Relaxed crystal structures

CsNb9S18 (P-6m2), relaxed in r2SCAN:
{"group": "P-6m2", "cell": {"a": 10.074, "c": 9.166}, "sites": [["Cs", "1b", 0, 0, 0.5], ["Nb", "3j", 0.1111, 0.8889, 0], ["Nb", "3j", 0.4455, 0.5545, 0], ["Nb", "3j", 0.7748, 0.2252, 0], ["S", "6n", 0.222, 0.778, 0.169], ["S", "6n", 0.5552, 0.4448, 0.171], ["S", "6n", 0.8879, 0.1121, 0.1684]]}

CsNb9S18 (P-6m2), relaxed in PBEsol:
{"group": "P-6m2", "cell": {"a": 9.928, "c": 8.92}, "sites": [["Cs", "1b", 0, 0, 0.5], ["Nb", "3j", 0.1146, 0.8854, 0], ["Nb", "3j", 0.445, 0.555, 0], ["Nb", "3j", 0.7733, 0.2267, 0], ["S", "6n", 0.2232, 0.7768, 0.1759], ["S", "6n", 0.5548, 0.4452, 0.1761], ["S", "6n", 0.8882, 0.1118, 0.1703]]}

SnNbS4 (P-3m1), relaxed in r2SCAN:
{"group": "P-3m1", "cell": {"a": 3.552, "c": 12.33}, "sites": [["Nb", "1a", 0, 0, 0], ["Sn", "1b", 0, 0, 0.5], ["S", "2d", "1/3", "2/3", 0.1176], ["S", "2d", "1/3", "2/3", 0.622]]}

GeNbS4 (P-3m1), relaxed in r2SCAN:
{"group": "P-3m1", "cell": {"a": 3.408, "c": 12.199}, "sites": [["Nb", "1a", 0, 0, 0], ["Ge", "1b", 0, 0, 0.5], ["S", "2d", "1/3", "2/3", 0.1242], ["S", "2d", "1/3", "2/3", 0.6134]]}

TiNbSe4 (P2/m), relaxed in r2SCAN:
{"group": "P2/m", "cell": {"a": 6.131, "b": 3.528, "c": 6.405, "beta": 90.13}, "sites": [["Nb", "1a", 0, 0, 0], ["Ti", "1e", 0.5, 0.5, 0], ["Se", "2m", 0.3375, 0, 0.2441], ["Se", "2n", 0.8291, 0.5, 0.2498]]}

CsNb9Se18 (P-3m1), relaxed in r2SCAN:
{"group": "P-3m1", "cell": {"a": 10.558, "c": 9.867}, "sites": [["Cs", "1b", 0, 0, 0.5], ["Nb", "1a", 0, 0, 0], ["Nb", "2d", "1/3", "2/3", 0.0114], ["Nb", "6g", 0.3084, 0, 0], ["Se", "6i", 0.1093, 0.8907, 0.1807], ["Se", "6i", 0.4479, 0.5521, 0.1543], ["Se", "6i", 0.778, 0.222, 0.1633]]}

CsNb9Se18 (C2/m), relaxed in r2SCAN:
{"group": "C2/m", "cell": {"a": 18.302, "b": 10.569, "c": 9.697, "beta": 89.24}, "sites": [["Cs", "2c", 0, 0, 0.5], ["Nb", "2a", 0, 0, 0], ["Nb", "4g", 0, 0.3337, 0], ["Nb", "4i", 0.153, 0.5, 1.0012], ["Nb", "8j", 0.1533, 0.167, 0.9996], ["Se", "4i", 0.1097, 0, 0.1766], ["Se", "8j", 0.1093, 0.3331, 0.1766], ["Se", "4i", 0.2771, 0.5, 0.1525], ["Se", "8j", 0.2771, 0.1664, 0.1516], ["Se", "4i", 0.4469, 0, 0.1752], ["Se", "8j", 0.4467, 0.3327, 0.1764]]}

TiNbS4 (Pmma), relaxed in r2SCAN:
{"group": "Pmma", "cell": {"a": 12.553, "b": 3.344, "c": 5.821}, "sites": [["Nb", "2e", 0.25, 0, 0.0089], ["Ti", "2f", 0.25, 0.5, 0.4931], ["S", "4i", 0.1278, 0, 0.3391], ["S", "4j", 0.1286, 0.5, 0.8318]]}

NbSiS4 (P-3m1), relaxed in r2SCAN:
{"group": "P-3m1", "cell": {"a": 3.339, "c": 12.284}, "sites": [["Nb", "1a", 0, 0, 0], ["Si", "1b", 0, 0, 0.5], ["S", "2d", "1/3", "2/3", 0.1257], ["S", "2d", "1/3", "2/3", 0.6059]]}

NbSiS4 (C2/m), relaxed in r2SCAN:
{"group": "C2/m", "cell": {"a": 25.316, "b": 3.343, "c": 11.555, "beta": 103.07}, "sites": [["Nb", "2a", 0, 0, 0], ["Nb", "2c", 0, 0, 0.5], ["Nb", "4i", 0.4997, 0, 0.2645], ["Si", "4i", 0.2498, 0, 0.1248], ["Si", "4i", 0.2502, 0, 0.6252], ["S", "4i", 0.0602, 0, 0.1987], ["S", "4i", 0.0649, 0, 0.6979], ["S", "4i", 0.1972, 0, 0.4325], ["S", "4i", 0.1973, 0, 0.932], ["S", "4i", 0.3024, 0, 0.3175], ["S", "4i", 0.303, 0, 0.818], ["S", "4i", 0.4357, 0, 0.5483], ["S", "4i", 0.4389, 0, 0.055]]}

GeNbS4 (C2/m), relaxed in r2SCAN:
{"group": "C2/m", "cell": {"a": 25.175, "b": 3.416, "c": 11.796, "beta": 103.4}, "sites": [["Nb", "2a", 0, 0, 0], ["Nb", "2c", 0, 0, 0.5], ["Nb", "4i", 0.4998, 0, 0.2657], ["Ge", "4i", 0.2497, 0, 0.1247], ["Ge", "4i", 0.2503, 0, 0.6253], ["S", "4i", 0.0593, 0, 0.1985], ["S", "4i", 0.0641, 0, 0.6978], ["S", "4i", 0.1934, 0, 0.4307], ["S", "4i", 0.1936, 0, 0.9301], ["S", "4i", 0.3061, 0, 0.3193], ["S", "4i", 0.3068, 0, 0.8199], ["S", "4i", 0.4363, 0, 0.5482], ["S", "4i", 0.4398, 0, 0.0551]]}

GeNbS4 (Amm2), relaxed in r2SCAN:
{"group": "Amm2", "cell": {"a": 3.413, "b": 28.394, "c": 5.829}, "sites": [["Ge", "4d", 0, 0.2129, 0], ["Nb", "2a", 0, 0, 0.4788], ["Nb", "2b", 0.5, 0, 0.9774], ["S", "4d", 0, 0.0545, 0.8104], ["S", "4d", 0, 0.2132, 0.3821], ["S", "4e", 0.5, 0.0544, 0.3105], ["S", "4e", 0.5, 0.1685, 0.8842]]}

GeNbS4 (Pm), relaxed in r2SCAN:
{"group": "Pm", "cell": {"a": 5.879, "b": 3.445, "c": 13.93, "beta": 86.01}, "sites": [["Nb", "1a", 0, 0, 0], ["Nb", "1b", 0.4999, 0.5, 0.0007], ["S", "1a", 0.3171, 0, 0.1089], ["S", "1b", 0.8175, 0.5, 0.1091], ["S", "1a", 0.6821, 0, 0.892], ["S", "1b", 0.1829, 0.5, 0.8914], ["Ge", "1a", 0.9322, 0, 0.5776], ["Ge", "1a", 0.4567, 0, 0.4286], ["S", "1a", 0.3112, 0, 0.5791], ["S", "1a", 0.8362, 0, 0.4271], ["S", "1b", 0.8004, 0.5, 0.6672], ["S", "1b", 0.3549, 0.5, 0.3389]]}
